Relaxed point defects in ErNb2Fe9 (R-3m)

Each is one defect in a periodic cell, named by the atoms that it adds and removes. Nearby atoms may have rearranged, and its site needn't be the most stable one. Unless it was free, the lattice is the bulk crystal's, which may come from another functional.

One Fe vacancy (Er4Fe35Nb8, net moment 71.2 μB), relaxed in r2SCAN:
47
Lattice="-4.9359 -2.8498 7.9024 0 5.6995 7.9024 -4.9359 2.8498 -7.9024" pbc="T T T"
Nb -4.936 2.85 -4.507
Fe -2.468 1.425 -3.951
Fe -6.158 2.144 -1.995
Fe -3.714 2.144 -1.995
Fe -4.936 4.261 -1.995
Er -4.936 0 0
Er 0 0 0
Fe -7.396 1.43 0.02
Fe -2.476 1.43 0.02
Er -2.468 4.275 0
Fe -4.936 5.69 0.02
Fe -4.936 2.85 0.098
Fe -7.39 0.012 2.02
Fe -2.482 0.012 2.02
Fe -8.621 2.143 2.02
Fe -1.251 2.143 2.02
Fe -6.166 6.394 2.02
Fe -3.705 6.394 2.02
Fe -6.163 2.141 2.176
Fe -3.709 2.141 2.176
Fe -4.936 4.266 2.176
Nb -4.936 -0.068 3.416
Nb -7.463 4.309 3.416
Nb -2.409 4.309 3.416
Fe -2.468 -1.425 3.951
Fe 0 2.85 3.951
Nb -7.463 1.391 4.486
Nb -2.409 1.391 4.486
Nb -4.936 5.768 4.486
Fe -4.936 1.433 5.727
Fe -6.163 3.558 5.727
Fe -3.709 3.558 5.727
Fe -6.166 -0.694 5.882
Fe -3.705 -0.694 5.882
Fe -8.621 3.556 5.882
Fe -1.251 3.556 5.882
Fe -7.39 5.688 5.882
Fe -2.482 5.688 5.882
Fe -4.936 2.85 7.804
Fe -4.936 0.009 7.882
Er -2.468 1.425 7.902
Fe -7.396 4.27 7.882
Fe -2.476 4.27 7.882
Fe -4.936 1.438 9.897
Fe -6.158 3.556 9.897
Fe -3.714 3.556 9.897
Nb -4.936 2.85 12.409

One Er vacancy (Er3Fe36Nb8, net moment 74 μB), relaxed in r2SCAN:
47
Lattice="-4.9359 -2.8498 7.9024 0 5.6995 7.9024 -4.9359 2.8498 -7.9024" pbc="T T T"
Nb -4.936 2.85 -4.601
Fe -2.468 1.425 -3.951
Fe -6.163 2.141 -2.017
Fe -3.709 2.141 -2.017
Fe -4.936 4.267 -2.017
Er -4.936 0 0
Fe -7.518 1.359 0.004
Fe -2.354 1.359 0.004
Fe -4.936 2.85 -0.013
Er -2.468 4.275 0
Fe -4.936 5.831 0.004
Fe -6.181 2.131 2.006
Fe -3.691 2.131 2.006
Fe -4.936 4.287 2.006
Fe -7.395 0.013 2.051
Fe -2.477 0.013 2.051
Fe -8.622 2.138 2.051
Fe -1.25 2.138 2.051
Fe -6.163 6.398 2.051
Fe -3.709 6.398 2.051
Nb -4.936 -0.009 3.408
Nb -7.412 4.279 3.408
Nb -2.46 4.279 3.408
Fe -2.468 -1.425 3.951
Fe -4.936 2.85 3.951
Fe 0 2.85 3.951
Nb -7.412 1.42 4.494
Nb -2.46 1.42 4.494
Nb -4.936 5.709 4.494
Fe -6.163 -0.698 5.852
Fe -3.709 -0.698 5.852
Fe -4.936 1.412 5.896
Fe -8.622 3.561 5.852
Fe -6.181 3.569 5.896
Fe -3.691 3.569 5.896
Fe -1.25 3.561 5.852
Fe -7.395 5.686 5.852
Fe -2.477 5.686 5.852
Fe -4.936 -0.132 7.898
Er -2.468 1.425 7.902
Fe -4.936 2.85 7.915
Fe -7.518 4.341 7.898
Fe -2.354 4.341 7.898
Fe -4.936 1.433 9.919
Fe -6.163 3.558 9.919
Fe -3.709 3.558 9.919
Nb -4.936 2.85 12.504

One Nb vacancy (Er4Fe36Nb7, net moment 75.6 μB), relaxed in r2SCAN:
47
Lattice="-4.9359 -2.8498 7.9024 0 5.6995 7.9024 -4.9359 2.8498 -7.9024" pbc="T T T"
Er -4.936 2.849 -7.808
Fe -4.936 2.751 -4.439
Fe -7.395 1.425 -3.949
Fe -2.477 1.425 -3.949
Fe -4.936 4.265 -2.209
Fe -6.158 2.148 -2.026
Fe -3.713 2.148 -2.026
Fe -4.936 5.696 -0.116
Fe -7.415 1.429 0.022
Fe -2.457 1.429 0.022
Fe -4.936 2.861 -0.032
Er -7.401 4.271 -0.006
Er -2.471 4.271 -0.006
Fe -7.425 0.006 2.027
Fe -2.446 0.006 2.027
Fe -6.189 2.14 2.013
Fe -3.682 2.14 2.013
Fe -4.936 4.289 1.985
Fe -6.153 6.409 1.999
Fe -3.719 6.409 1.999
Fe -8.649 2.132 2.195
Fe -1.222 2.132 2.195
Nb -4.936 0.007 3.398
Nb -7.342 4.304 3.415
Nb -2.53 4.304 3.415
Fe -4.936 2.848 3.94
Nb -7.408 1.351 4.459
Nb -2.464 1.351 4.459
Nb -4.936 5.775 4.47
Fe -8.646 3.562 5.717
Fe -1.226 3.562 5.717
Fe -6.155 -0.712 5.914
Fe -3.716 -0.712 5.914
Fe -4.936 1.408 5.892
Fe -6.186 3.553 5.867
Fe -3.685 3.553 5.867
Fe -7.423 5.685 5.887
Fe -2.449 5.685 5.887
Fe -4.936 2.835 7.914
Fe -7.415 4.264 7.876
Fe -2.457 4.264 7.876
Er -4.936 5.698 7.9
Fe -4.936 -0.002 8.007
Fe -6.166 3.542 9.919
Fe -3.705 3.542 9.919
Fe -4.936 1.421 10.081
Nb -4.936 2.921 12.405
